Relaxed structures from a DFT study of interstitial Cl in Al7BN8 (Cm)

They can include metastable forms and reference structures, such as a clean host or a free molecule. Learned potentials proposed many of the starting structures, and made any amorphous part.

A periodic cell (Al105B15ClN120, atomic moments summing to 0.7 μB), relaxed in r2SCAN:
241
Lattice="9.7746 -9.1373 5.2844 -9.7746 -9.1373 -5.2844 4.8652 -9.1373 -10.5552" pbc="T T T"
Al 0.004 -19.773 -13.157
Al -4.845 -16.716 -13.152
N -1.865 -16.765 -13.085
Al 0.054 -16.741 -13.14
Al 0.061 -13.693 -13.14
N -1.894 -19.35 -13.035
N 0.897 -21.24 -12.267
N 0.648 -18.257 -12.287
B -2.447 -18.133 -12.303
N -4.251 -15.214 -12.279
Al -2.411 -15.179 -12.256
N 0.82 -15.216 -12.294
N 2.991 -21.313 -10.667
N 2.988 -15.221 -10.678
N -1.909 -12.205 -10.681
Al 0.126 -21.311 -10.554
Al -0.022 -18.257 -10.574
N -1.921 -18.228 -10.648
Al -4.908 -15.226 -10.566
Al -0.01 -12.194 -10.557
N 3.112 -24.369 -10.55
N 3.13 -18.269 -10.543
N -1.759 -15.214 -10.534
Al 0.117 -15.222 -10.541
N 3.13 -12.185 -10.54
Al 2.473 -22.877 -9.664
Al 2.48 -19.758 -9.656
Al 2.481 -16.778 -9.664
N 5.48 -25.91 -9.644
N 5.486 -22.822 -9.64
N 0.595 -19.763 -9.65
N 5.491 -19.819 -9.636
N 0.608 -16.767 -9.649
N -4.287 -16.715 -9.638
Al -2.404 -16.698 -9.638
N 5.485 -16.722 -9.622
N -4.279 -13.735 -9.647
Al -2.403 -13.74 -9.639
N 0.619 -13.683 -9.633
Al 2.498 -13.677 -9.645
N 5.535 -13.705 -9.642
N 0.612 -10.7 -9.635
Al 2.49 -10.697 -9.648
N 5.509 -10.638 -9.643
N 8.378 -12.415 -8.579
Al 4.932 -22.858 -7.868
Al 0.058 -19.811 -7.874
Al 4.927 -19.825 -7.866
Al 9.839 -19.82 -7.856
Al 4.894 -16.853 -7.862
Al 0.067 -16.739 -7.874
Al -4.823 -13.692 -7.871
Al 0.071 -13.72 -7.859
Al 4.995 -13.723 -7.85
N -6.753 -10.742 -7.906
Al -4.832 -10.681 -7.867
Al 0.073 -10.662 -7.856
Al 4.954 -10.646 -7.871
N 3.014 -22.975 -7.824
N 7.917 -22.704 -7.803
N 7.922 -19.982 -7.803
N 3.014 -19.682 -7.815
N 3.005 -16.9 -7.815
Al 9.833 -16.75 -7.838
N -1.849 -16.622 -7.804
N -1.845 -13.834 -7.798
N 3.075 -13.602 -7.802
N 3.043 -10.789 -7.804
N -1.844 -10.553 -7.79
N 3.015 -7.487 -7.815
N 7.877 -16.806 -7.721
Cl 7.808 -14.211 -7.624
B -7.327 -12.108 -7.117
B 7.34 -21.35 -7.013
N 0.638 -21.329 -7.018
Al 2.477 -21.332 -7.008
N 5.697 -21.34 -7.021
N 10.428 -21.323 -6.987
N 0.799 -18.278 -7.028
B 2.427 -18.279 -7.012
N 5.515 -18.338 -6.981
N 10.578 -18.279 -7.004
N -4.061 -15.235 -7.029
B -2.426 -15.239 -7.008
N 0.666 -15.234 -7.007
Al 2.503 -15.242 -6.988
N 10.392 -15.174 -7.03
N -4.235 -12.185 -7.001
Al -2.399 -12.189 -6.976
N 0.843 -12.194 -7.021
B 2.469 -12.186 -6.999
N 5.58 -12.174 -7.021
Al 7.4 -11.861 -7.043
N -4.068 -9.152 -7.011
B -2.433 -9.155 -6.973
N 0.661 -9.148 -6.997
Al 2.503 -9.139 -6.984
N 5.665 -9.085 -7.014
Al 7.35 -18.428 -6.939
N 5.632 -15.394 -6.933
B 7.182 -15.715 -6.746
N -6.811 -12.087 -5.685
N 2.957 -18.275 -5.428
N 12.749 -18.284 -5.4
N -1.877 -15.255 -5.419
N 2.995 -12.188 -5.408
N -1.901 -9.146 -5.389
N 2.966 -6.1 -5.427
N 3.121 -21.325 -5.289
Al 4.999 -21.336 -5.266
Al 0.103 -18.276 -5.275
Al 4.851 -18.313 -5.268
N 7.817 -15.394 -5.302
Al 9.752 -15.256 -5.289
Al 0.012 -15.242 -5.291
Al -4.924 -12.181 -5.268
N -1.719 -12.171 -5.269
Al 0.148 -12.177 -5.265
Al 4.896 -12.187 -5.299
N 8.015 -12.183 -5.318
Al -9.76 -9.141 -5.29
N -6.637 -9.129 -5.275
Al -4.762 -9.134 -5.259
Al -0.001 -9.143 -5.278
N 3.135 -9.135 -5.256
Al 5.012 -9.121 -5.26
Al 0.119 -6.099 -5.271
N 8.003 -18.337 -5.224
Al 9.882 -18.299 -5.246
Al 4.954 -15.279 -5.195
N 3.099 -15.242 -5.246
N 0.586 -19.826 -4.391
Al 2.465 -19.827 -4.423
N 5.494 -19.8 -4.357
Al -2.398 -16.785 -4.373
N 0.6 -16.741 -4.363
Al 2.473 -16.737 -4.362
N 10.375 -16.743 -4.367
Al 12.258 -16.728 -4.374
N -4.16 -13.697 -4.449
Al -2.314 -13.687 -4.416
N 0.608 -13.734 -4.366
Al 2.488 -13.737 -4.368
N 5.489 -13.7 -4.379
Al 7.364 -13.694 -4.399
N 10.35 -13.742 -4.38
N -4.265 -10.674 -4.369
Al -2.387 -10.7 -4.361
N 5.501 -10.687 -4.373
Al 7.386 -10.678 -4.375
Al -7.234 -10.646 -4.367
N 0.635 -10.635 -4.362
Al 2.51 -10.627 -4.37
Al -7.275 -7.637 -4.374
N -4.271 -7.581 -4.366
Al -2.39 -7.584 -4.37
N 0.612 -7.639 -4.362
Al 2.493 -7.645 -4.372
N 0.602 -4.548 -4.386
Al 2.483 -4.548 -4.405
Al 7.37 -19.82 -4.338
Al 7.344 -16.899 -4.268
N 5.464 -16.83 -4.322
Al -4.59 -13.545 -2.683
Al 0.063 -16.763 -2.585
Al 9.845 -16.778 -2.579
Al 0.074 -13.691 -2.584
Al 4.958 -13.72 -2.588
Al 9.827 -13.704 -2.594
Al 0.096 -10.665 -2.586
Al 4.961 -10.648 -2.591
Al 0.079 -7.593 -2.583
Al 4.956 -7.623 -2.582
Al 0.075 -4.577 -2.605
N 3.037 -4.462 -2.591
N -1.858 -16.877 -2.529
N 7.927 -16.912 -2.477
Al 4.933 -16.76 -2.55
N 3.024 -16.624 -2.521
N 3.042 -13.828 -2.531
N -1.844 -13.578 -2.536
N 7.91 -13.592 -2.549
N -1.809 -10.768 -2.522
N 7.916 -10.791 -2.53
N 3.047 -10.532 -2.522
N 3.04 -7.737 -2.518
N -1.835 -7.477 -2.528
N -1.841 -4.693 -2.537
N 0.79 -3.03 -1.794
N 0.65 -18.278 -1.731
Al 2.491 -18.279 -1.716
Al -2.389 -15.224 -1.719
N 0.819 -15.229 -1.747
B 2.452 -15.233 -1.724
N 5.54 -15.234 -1.723
Al 7.381 -15.239 -1.708
N 10.576 -15.236 -1.748
B 12.21 -15.239 -1.732
N 0.669 -12.182 -1.72
Al 2.508 -12.183 -1.71
N 5.703 -12.186 -1.748
B 7.329 -12.186 -1.733
B -2.39 -12.126 -1.698
Al -2.38 -9.127 -1.716
N 0.834 -9.127 -1.74
B 2.458 -9.124 -1.721
N 5.542 -9.138 -1.72
Al 7.382 -9.135 -1.713
B -2.418 -6.084 -1.73
N 0.671 -6.08 -1.717
Al 2.514 -6.079 -1.718
Al -2.372 -3.05 -1.713
N 2.981 -15.223 -0.134
N 7.853 -12.188 -0.134
N 2.983 -9.121 -0.113
Al 0.129 -15.228 0.01
Al 4.88 -15.228 -0.003
N 8.017 -15.231 0.016
Al 0.015 -12.183 -0.001
N 3.14 -12.181 0.017
Al 5.016 -12.186 0.013
Al 9.752 -12.192 -0.017
Al 0.141 -9.135 0.014
Al 4.879 -9.139 -0.004
N 8.003 -9.14 0.017
Al 0.023 -6.078 0.004
Al 5.038 -6.089 0.012
N 3.148 -6.041 0.039
Al 0.138 -3.026 -0.008
Al 2.531 -4.394 0.687
Al 2.501 -13.675 0.906
N 5.498 -13.731 0.918
Al 7.38 -13.742 0.906
Al 2.504 -10.693 0.909
N 5.493 -10.637 0.917
Al 7.374 -10.632 0.903
Al 2.497 -7.568 0.928
N 5.48 -7.643 0.93
Al 9.826 -10.639 2.673
N 7.914 -10.531 2.749
B 7.344 -9.145 3.561

A periodic cell (Al105B15ClN120, charge +2, atomic moments summing to 0.7 μB), relaxed in r2SCAN:
241
Lattice="9.7746 -9.1373 5.2844 -9.7746 -9.1373 -5.2844 4.8652 -9.1373 -10.5552" pbc="T T T"
Al -0.033 -22.778 -13.183
Al 0.033 -16.754 -13.153
Al 0.049 -13.692 -13.155
Al 0.06 -19.745 -13.149
N -1.861 -19.535 -13.088
N -1.887 -16.845 -13.084
Al -4.846 -16.733 -13.149
N 0.784 -21.292 -12.31
B -2.442 -18.22 -12.309
N 0.645 -18.246 -12.276
N -4.261 -15.225 -12.287
Al -2.425 -15.212 -12.272
N 0.797 -15.23 -12.313
N 2.987 -15.295 -10.8
N 2.944 -21.317 -10.691
N -1.913 -18.247 -10.678
N -1.941 -12.19 -10.69
N 3.085 -24.356 -10.559
Al -0.02 -18.259 -10.565
Al 0.063 -15.252 -10.571
Al -4.915 -15.22 -10.572
Al -0.06 -12.167 -10.593
N 3.121 -12.171 -10.588
Al 0.123 -21.308 -10.545
N 3.118 -18.279 -10.549
N -1.79 -15.223 -10.546
Al 2.378 -13.736 -10.058
Al 2.461 -22.87 -9.658
Al 2.47 -19.767 -9.658
Al 2.474 -16.799 -9.672
Al -2.423 -16.709 -9.652
N -4.297 -13.728 -9.653
Al -2.429 -13.736 -9.66
N 0.587 -13.685 -9.688
N 5.609 -13.732 -9.705
N 0.568 -10.671 -9.682
Al 2.437 -10.671 -9.723
N 5.453 -25.911 -9.642
N 5.46 -22.814 -9.646
N 0.588 -19.758 -9.642
N 5.47 -19.821 -9.641
N 0.6 -16.758 -9.642
N -4.297 -16.711 -9.645
N 5.473 -16.714 -9.626
N 5.453 -10.647 -9.614
Cl 3.317 -13.94 -8.066
N 7.844 -13.441 -8.017
Al 4.923 -22.859 -7.871
Al 0.059 -19.804 -7.859
Al 4.924 -19.815 -7.868
Al 4.923 -16.823 -7.869
Al 0.03 -16.739 -7.876
Al 9.842 -16.729 -7.854
Al 5.878 -13.769 -7.871
Al -4.832 -13.684 -7.879
Al 0.039 -13.713 -7.908
Al -4.837 -10.661 -7.879
Al -0.066 -10.525 -7.948
N 3.007 -22.968 -7.816
N 7.902 -22.713 -7.798
N 7.912 -19.954 -7.809
N 3.008 -19.698 -7.81
N 3.017 -16.983 -7.807
N -1.866 -16.607 -7.81
N -1.852 -13.816 -7.823
N -6.755 -10.762 -7.843
N 2.933 -10.721 -7.838
Al 4.921 -10.692 -7.836
N -1.924 -10.501 -7.825
N 3.013 -7.461 -7.819
N 7.908 -16.684 -7.729
B -7.316 -12.118 -7.05
N 0.662 -12.054 -7.14
B 2.113 -11.709 -7.071
N 0.639 -21.315 -7.004
Al 2.473 -21.333 -6.991
N 5.683 -21.335 -7.027
B 7.313 -21.347 -7.016
N 10.421 -21.317 -7.004
Al 7.355 -18.375 -6.968
N 0.799 -18.266 -7.026
B 2.434 -18.331 -7.025
N 5.521 -18.313 -6.995
N 10.569 -18.263 -7.029
N -4.064 -15.212 -7.036
B -2.451 -15.22 -7.014
N 0.638 -15.209 -7.002
N 10.354 -15.17 -7.031
N -4.231 -12.171 -7.031
Al -2.4 -12.17 -7.005
Al 7.425 -11.968 -6.961
N -4.093 -9.134 -7.013
B -2.475 -9.133 -6.996
N 0.622 -9.107 -7.012
N 5.662 -9.135 -7.019
Al 2.455 -9.039 -6.974
N 5.801 -15.387 -6.933
N 5.547 -12.188 -6.943
Al 2.411 -15.531 -6.845
B 7.266 -15.709 -6.736
N 2.606 -12.52 -5.972
N -6.767 -12.083 -5.517
N 2.955 -18.279 -5.404
N 12.727 -18.266 -5.418
N 7.87 -15.328 -5.386
N -1.929 -15.21 -5.407
N -1.922 -9.136 -5.414
N 2.964 -6.076 -5.419
N 3.114 -21.319 -5.273
Al 4.983 -21.328 -5.272
Al 0.113 -18.264 -5.264
Al 4.849 -18.292 -5.278
N 7.992 -18.3 -5.251
Al 9.868 -18.259 -5.286
Al 14.627 -18.276 -5.274
Al -0.041 -15.21 -5.269
Al 9.775 -15.237 -5.291
N -1.77 -12.166 -5.274
Al 0.088 -12.166 -5.262
Al -4.878 -12.138 -5.32
N -6.664 -9.117 -5.262
Al -4.791 -9.121 -5.264
Al -0.027 -9.121 -5.288
N 3.123 -9.118 -5.26
Al 5.014 -9.124 -5.253
Al 0.116 -6.081 -5.266
N 3.139 -15.265 -5.21
Al 5.004 -15.257 -5.208
Al 5.051 -12.177 -5.168
N 8.012 -12.172 -5.241
N 3.187 -12.091 -4.783
N 0.592 -19.814 -4.375
Al 2.47 -19.832 -4.388
N 5.463 -19.783 -4.372
Al 7.324 -19.786 -4.381
Al -2.408 -16.77 -4.373
N 0.601 -16.71 -4.363
N 10.367 -16.73 -4.367
Al 12.248 -16.712 -4.38
N -4.302 -13.651 -4.393
Al -2.423 -13.652 -4.378
N 0.598 -13.711 -4.363
Al 7.413 -13.698 -4.363
N 10.344 -13.732 -4.367
N -4.285 -10.663 -4.369
Al -2.411 -10.675 -4.378
Al -7.288 -10.604 -4.377
N 0.624 -10.625 -4.37
Al -7.305 -7.632 -4.372
N -4.29 -7.582 -4.368
Al -2.411 -7.579 -4.395
N 0.611 -7.634 -4.373
Al 2.491 -7.604 -4.37
N 0.604 -4.534 -4.376
Al 2.481 -4.528 -4.379
Al 7.356 -16.854 -4.299
Al 2.482 -16.76 -4.305
N 5.483 -16.811 -4.337
Al 2.476 -13.792 -4.28
N 5.548 -13.732 -4.333
Al 7.418 -10.653 -4.332
N 5.551 -10.633 -4.315
Al 2.483 -10.466 -4.186
Al 0.051 -16.748 -2.576
Al 4.936 -16.744 -2.558
Al 9.825 -16.724 -2.584
Al 0.048 -13.682 -2.577
Al 4.951 -13.727 -2.557
Al 9.828 -13.684 -2.578
Al 0.054 -10.664 -2.58
Al 0.073 -7.595 -2.596
Al 4.951 -7.609 -2.581
N -1.849 -7.495 -2.567
N -1.843 -4.675 -2.555
Al 0.077 -4.566 -2.601
N -1.873 -16.851 -2.53
N 7.912 -16.873 -2.503
N 3.03 -16.638 -2.497
N 3.026 -13.879 -2.458
N -1.868 -13.558 -2.54
N 7.922 -13.584 -2.525
N -1.857 -10.775 -2.54
N 7.924 -10.772 -2.499
Al 4.97 -10.621 -2.545
N 3.039 -7.725 -2.527
N 3.034 -4.434 -2.543
N 3.047 -10.472 -2.413
B -2.418 -6.152 -1.785
Al -2.375 -3.005 -1.786
N 0.813 -3.022 -1.758
N 0.64 -18.266 -1.72
Al 2.48 -18.273 -1.701
Al -2.425 -15.193 -1.729
N 0.802 -15.218 -1.737
B 2.445 -15.211 -1.683
N 5.535 -15.235 -1.704
Al 7.372 -15.22 -1.7
N 10.579 -15.212 -1.741
B 12.207 -15.202 -1.731
B -2.448 -12.172 -1.738
N 0.653 -12.172 -1.726
Al 2.495 -12.185 -1.691
N 5.694 -12.177 -1.739
B 7.333 -12.168 -1.713
Al -2.384 -9.129 -1.722
N 0.816 -9.126 -1.737
B 2.457 -9.124 -1.671
N 5.543 -9.106 -1.697
Al 7.379 -9.117 -1.698
N 0.665 -6.084 -1.74
Al 2.504 -6.084 -1.729
N 2.962 -15.226 -0.101
N 7.852 -12.173 -0.134
N 2.966 -9.107 -0.08
Al 0.103 -15.224 0.011
Al 4.863 -15.223 0.006
N 8.016 -15.225 0.017
Al -0.017 -12.179 -0.01
N 3.127 -12.181 0.031
Al 5.003 -12.178 0.021
Al 9.752 -12.177 -0.005
Al 0.129 -9.134 0.015
Al 4.867 -9.12 0.009
N 8.015 -9.112 0.021
Al 0.034 -6.081 -0.02
N 3.163 -6.095 0
Al 5.034 -6.081 0.004
Al 0.152 -3.052 0.008
Al 2.612 -4.496 0.707
Al 2.478 -13.67 0.914
N 5.494 -13.725 0.912
Al 7.375 -13.731 0.895
Al 2.486 -10.691 0.909
N 5.492 -10.624 0.908
Al 7.373 -10.61 0.887
Al 2.491 -7.554 0.926
N 5.483 -7.623 0.927
Al 4.962 -10.67 2.681
Al 9.836 -10.632 2.686
N 7.919 -10.499 2.728
B 7.337 -9.114 3.536

A periodic cell (Al105B15ClN120, charge +4, atomic moments summing to 0.7 μB), relaxed in r2SCAN:
241
Lattice="9.7746 -9.1373 5.2844 -9.7746 -9.1373 -5.2844 4.8652 -9.1373 -10.5552" pbc="T T T"
Al -0.023 -22.791 -13.19
Al -4.836 -16.723 -13.155
N -1.853 -19.516 -13.099
N -1.883 -16.845 -13.079
Al 0.038 -16.749 -13.146
Al 0.058 -13.694 -13.146
N 0.758 -21.293 -12.302
B -2.426 -18.21 -12.321
N 0.643 -18.244 -12.271
N -4.253 -15.224 -12.286
Al -2.418 -15.209 -12.264
N 0.807 -15.23 -12.305
N 2.999 -15.299 -10.78
N 2.932 -21.32 -10.692
N -1.916 -18.247 -10.675
N -1.925 -12.199 -10.686
N 3.081 -24.351 -10.561
Al -0.019 -18.253 -10.562
Al 0.076 -15.251 -10.564
Al -4.903 -15.217 -10.571
Al -0.049 -12.173 -10.59
N 3.138 -12.173 -10.586
Al 0.079 -21.313 -10.543
Al 4.842 -21.321 -10.549
N 3.114 -18.289 -10.544
N -1.778 -15.224 -10.539
Al 2.397 -13.735 -10.05
Al 2.448 -10.655 -9.781
Al 2.441 -22.872 -9.659
Al 2.452 -19.773 -9.658
Al 2.479 -16.804 -9.67
Al -2.414 -13.736 -9.654
N 0.606 -13.682 -9.673
N 5.611 -13.739 -9.713
N 0.588 -10.685 -9.663
N 5.46 -25.911 -9.647
N 5.463 -22.819 -9.643
N 0.556 -19.77 -9.643
N 5.471 -19.825 -9.636
N 0.606 -16.76 -9.634
N -4.297 -16.719 -9.645
Al -2.42 -16.704 -9.647
N 5.48 -16.72 -9.624
N -4.28 -13.735 -9.647
N 5.479 -10.641 -9.644
Cl 3.306 -13.919 -8.018
N 7.857 -13.448 -8.04
Al 4.921 -22.861 -7.868
Al 4.924 -19.822 -7.863
Al 4.934 -16.836 -7.87
Al 0.031 -16.749 -7.875
Al 5.903 -13.794 -7.896
Al -4.822 -13.69 -7.877
Al 0.063 -13.729 -7.905
Al -4.827 -10.669 -7.879
N 2.977 -10.662 -7.905
Al 4.967 -10.657 -7.88
Al -0.036 -10.536 -7.932
N 2.999 -22.974 -7.819
N 7.91 -22.715 -7.793
N 7.922 -19.96 -7.8
Al 0.061 -19.807 -7.847
N 3.001 -19.7 -7.81
N 3.031 -16.994 -7.81
Al 9.844 -16.742 -7.849
N -1.862 -16.609 -7.804
N -1.823 -13.809 -7.815
N -6.741 -10.763 -7.847
N -1.888 -10.528 -7.811
N 3.024 -7.45 -7.824
N 7.909 -16.692 -7.722
B 2.188 -11.615 -7.178
B -7.303 -12.126 -7.052
N 0.811 -12.066 -7.062
B 7.323 -21.355 -7.017
N 0.64 -21.32 -7.001
Al 2.474 -21.338 -6.987
N 5.69 -21.341 -7.026
N 10.436 -21.321 -6.996
B 2.443 -18.351 -7.034
Al 7.362 -18.388 -6.957
N 0.807 -18.269 -7.024
N 5.529 -18.321 -6.991
N 10.576 -18.271 -7.021
N -4.049 -15.218 -7.034
B -2.444 -15.231 -7.006
N 0.647 -15.217 -6.992
N 10.353 -15.179 -7.03
N -4.221 -12.177 -7.028
Al -2.397 -12.181 -7.002
N 5.564 -12.182 -7.008
Al 7.469 -11.967 -7.024
N -4.074 -9.143 -7.013
B -2.462 -9.135 -6.98
N 0.639 -9.117 -7
N 5.665 -9.13 -7.024
Al 2.464 -9.001 -6.975
N 5.806 -15.391 -6.931
Al 2.41 -15.574 -6.846
B 7.27 -15.732 -6.729
N 2.939 -12.257 -6.012
N -6.759 -12.088 -5.531
N 2.97 -18.295 -5.407
N 12.742 -18.254 -5.436
N 7.871 -15.35 -5.379
N -1.921 -15.213 -5.399
N -1.917 -9.141 -5.405
N 2.976 -6.079 -5.421
N 3.128 -21.327 -5.275
Al 4.998 -21.336 -5.27
Al 0.12 -18.27 -5.261
Al 4.864 -18.311 -5.276
Al 9.873 -18.27 -5.278
Al 9.78 -15.258 -5.29
Al -0.043 -15.225 -5.271
N -1.757 -12.174 -5.27
Al -4.872 -12.144 -5.324
N -6.648 -9.11 -5.272
Al -4.777 -9.123 -5.266
Al -0.033 -9.114 -5.286
N 3.121 -9.142 -5.256
Al 5.016 -9.12 -5.263
Al 0.127 -6.087 -5.26
N 8.001 -18.314 -5.239
N 3.134 -15.266 -5.209
Al 5.01 -15.274 -5.213
Al 0.079 -12.16 -5.218
Al 5.446 -12.199 -5.214
N 7.902 -12.182 -5.242
N 3.001 -12.145 -4.816
N 0.602 -19.818 -4.376
Al 2.48 -19.848 -4.387
N 5.484 -19.794 -4.366
Al 7.344 -19.805 -4.371
Al -2.408 -16.775 -4.367
N 0.62 -16.709 -4.362
N 10.376 -16.743 -4.359
Al 12.256 -16.711 -4.386
N -4.296 -13.655 -4.397
Al -2.427 -13.66 -4.377
N 0.629 -13.71 -4.355
N 10.308 -13.734 -4.368
N -4.282 -10.668 -4.372
Al -2.412 -10.681 -4.374
Al -7.268 -10.601 -4.404
Al -7.299 -7.64 -4.367
N -4.284 -7.589 -4.36
Al -2.407 -7.583 -4.379
N 0.626 -7.646 -4.367
Al 2.504 -7.586 -4.37
N 0.614 -4.541 -4.374
Al 2.492 -4.531 -4.378
Al 7.358 -16.876 -4.287
Al 2.497 -16.81 -4.309
N 5.481 -16.818 -4.334
N 5.542 -13.751 -4.321
Al 7.451 -13.76 -4.33
N 0.612 -10.623 -4.34
N 5.516 -10.645 -4.319
Al 7.437 -10.618 -4.307
Al 2.431 -14 -4.102
Al 2.418 -10.351 -4.094
Al 0.055 -16.752 -2.577
Al 4.95 -16.752 -2.553
Al 9.833 -16.732 -2.581
Al 0.025 -13.682 -2.552
Al 9.832 -13.693 -2.564
Al -4.794 -10.6 -2.599
Al 0.078 -7.599 -2.589
Al 4.961 -7.614 -2.578
N -1.843 -7.497 -2.555
Al 0.089 -4.573 -2.599
N -1.866 -16.853 -2.532
N 7.921 -16.89 -2.491
N 3.038 -16.626 -2.495
Al 4.988 -13.725 -2.528
N -1.875 -13.562 -2.54
N 7.924 -13.6 -2.507
N -1.872 -10.781 -2.531
N 7.923 -10.771 -2.489
Al 0.027 -10.667 -2.541
Al 4.976 -10.634 -2.528
N 3.045 -7.742 -2.527
N -1.832 -4.689 -2.545
N 3.046 -4.442 -2.543
N 3.069 -13.853 -2.405
N 3.06 -10.496 -2.393
B -2.41 -6.15 -1.784
Al -2.363 -3.015 -1.787
N 0.824 -3.028 -1.764
N 0.655 -18.265 -1.732
Al 2.492 -18.279 -1.707
Al -2.428 -15.202 -1.729
N 0.813 -15.216 -1.736
N 5.548 -15.246 -1.696
Al 7.385 -15.239 -1.68
N 10.584 -15.22 -1.738
B 12.214 -15.191 -1.74
B -2.459 -12.171 -1.72
N 0.652 -12.178 -1.716
N 5.707 -12.179 -1.725
B 7.338 -12.172 -1.686
Al -2.389 -9.125 -1.713
N 0.82 -9.134 -1.729
N 5.547 -9.114 -1.697
Al 7.383 -9.115 -1.686
N 0.676 -6.092 -1.74
Al 2.513 -6.092 -1.732
B 2.456 -15.245 -1.633
Al 2.491 -12.179 -1.648
B 2.461 -9.116 -1.641
N 2.969 -15.235 -0.1
N 7.858 -12.179 -0.129
N 2.97 -9.115 -0.08
Al 0.002 -18.269 -0.02
Al 0.099 -15.223 0.016
Al 4.876 -15.23 0.016
N 8.028 -15.237 0.032
Al 5.01 -12.182 0.041
Al 9.76 -12.183 0.001
Al 0.125 -9.14 0.025
Al 4.875 -9.128 0.015
N 8.024 -9.113 0.028
Al 0.042 -6.091 -0.022
N 3.17 -6.106 -0.003
Al 5.039 -6.089 0.004
Al 0.167 -3.055 -0.002
N 3.134 -12.184 0.054
Al 2.619 -4.503 0.684
Al 2.48 -13.674 0.928
N 5.502 -13.733 0.92
Al 7.385 -13.74 0.905
Al 2.488 -10.695 0.927
N 5.502 -10.628 0.915
Al 7.382 -10.612 0.894
Al 2.496 -7.56 0.928
N 5.485 -7.63 0.929
Al 4.972 -10.676 2.688
Al 9.847 -10.637 2.684
N 7.93 -10.504 2.732
B 7.347 -9.114 3.531

A periodic cell (Al42B6ClN48, charge +4, net moment 1 μB), relaxed in HSE06:
97
Lattice="9.7657 0 0.0055 4.8829 -9.1373 0.0027 -0.0177 0 -10.5579" pbc="T T T"
Al 7.243 -4.621 -10.052
Al 2.565 -4.529 -9.89
Al 7.31 -1.537 -9.772
Al 7.326 -7.689 -9.665
N 5.446 -4.558 -9.717
N 10.467 -4.625 -9.724
Al 2.435 -1.502 -9.716
N 5.447 -1.549 -9.683
N 10.32 -1.527 -9.657
N 5.448 -7.66 -9.637
N 10.334 -7.599 -9.623
Al 12.207 -7.571 -9.648
N 2.973 -4.353 -8.058
Cl 8.168 -4.769 -8.036
Al 4.839 -4.565 -7.969
Al 4.825 -1.41 -7.964
Al 9.765 -7.655 -7.877
Al 4.911 -7.626 -7.879
Al 10.734 -4.665 -7.914
N 7.825 -1.592 -7.9
Al 9.827 -1.56 -7.891
N 7.854 -7.831 -7.798
N 2.964 -1.301 -7.848
N 12.769 -7.517 -7.74
B 7.005 -2.542 -7.202
N 5.623 -2.949 -7.089
B 2.413 -0.026 -7.059
Al 12.199 -9.13 -6.965
N 5.458 -6.054 -7.04
N 10.427 -3.07 -7.013
Al 2.545 -2.886 -7.039
N 0.761 -0.02 -7.034
N 5.498 -0.013 -7.011
Al 7.235 -6.383 -6.88
N 10.667 -6.245 -6.939
B 12.127 -6.548 -6.758
N 7.734 -3.174 -6.014
N 12.736 -6.194 -5.405
N 2.952 -0.043 -5.435
Al 4.854 -6.136 -5.302
N 3.058 -3.079 -5.278
Al 0.105 -0.027 -5.277
Al 4.838 -0.019 -5.301
N 7.979 -0.048 -5.255
N 7.976 -6.149 -5.24
Al 9.854 -6.146 -5.233
Al 4.933 -3.062 -5.24
Al 10.214 -3.095 -5.237
N 7.852 -3.034 -4.856
Al 7.36 -7.696 -4.352
N 10.361 -7.689 -4.358
N 5.483 -7.614 -4.385
Al 2.52 -4.622 -4.359
N 5.465 -4.617 -4.382
Al 2.509 -1.539 -4.353
N 5.461 -1.527 -4.365
Al 12.237 -7.681 -4.315
N 10.4 -4.63 -4.347
N 10.375 -1.551 -4.348
Al 7.264 -4.929 -4.105
Al 7.261 -1.25 -4.106
Al 4.946 -7.654 -2.592
Al 9.826 -7.635 -2.578
Al 4.916 -4.581 -2.566
Al 9.861 -4.611 -2.556
N 3.015 -1.658 -2.553
Al 4.908 -1.549 -2.563
Al 9.846 -1.519 -2.557
N 12.796 -7.782 -2.519
N 7.907 -7.519 -2.547
N 3.029 -4.481 -2.55
N 7.942 -4.751 -2.437
N 7.933 -1.356 -2.424
N 5.715 -6.12 -1.773
N 5.558 -3.065 -1.765
N 10.584 -3.058 -1.765
B 2.444 -3.016 -1.769
N 5.703 -0.021 -1.75
B 12.219 -9.123 -1.672
B 7.348 -6.2 -1.72
N 10.425 -6.134 -1.73
Al 12.254 -6.136 -1.723
Al 7.391 -3.038 -1.745
N 0.653 -0.009 -1.721
Al 2.482 -0.015 -1.713
N 2.989 -2.986 -0.271
N 7.858 -6.198 -0.208
N 12.719 -9.111 -0.121
Al 4.862 -3.024 -0.068
Al 9.865 -9.126 -0.009
Al 4.986 -6.152 -0.027
Al 9.771 -6.115 -0.017
N 12.907 -6.127 -0.009
N 8.01 -3.059 -0.011
Al 9.898 -3.081 0.002
N 3.116 -0.013 0
Al 9.737 -0.012 -0.012
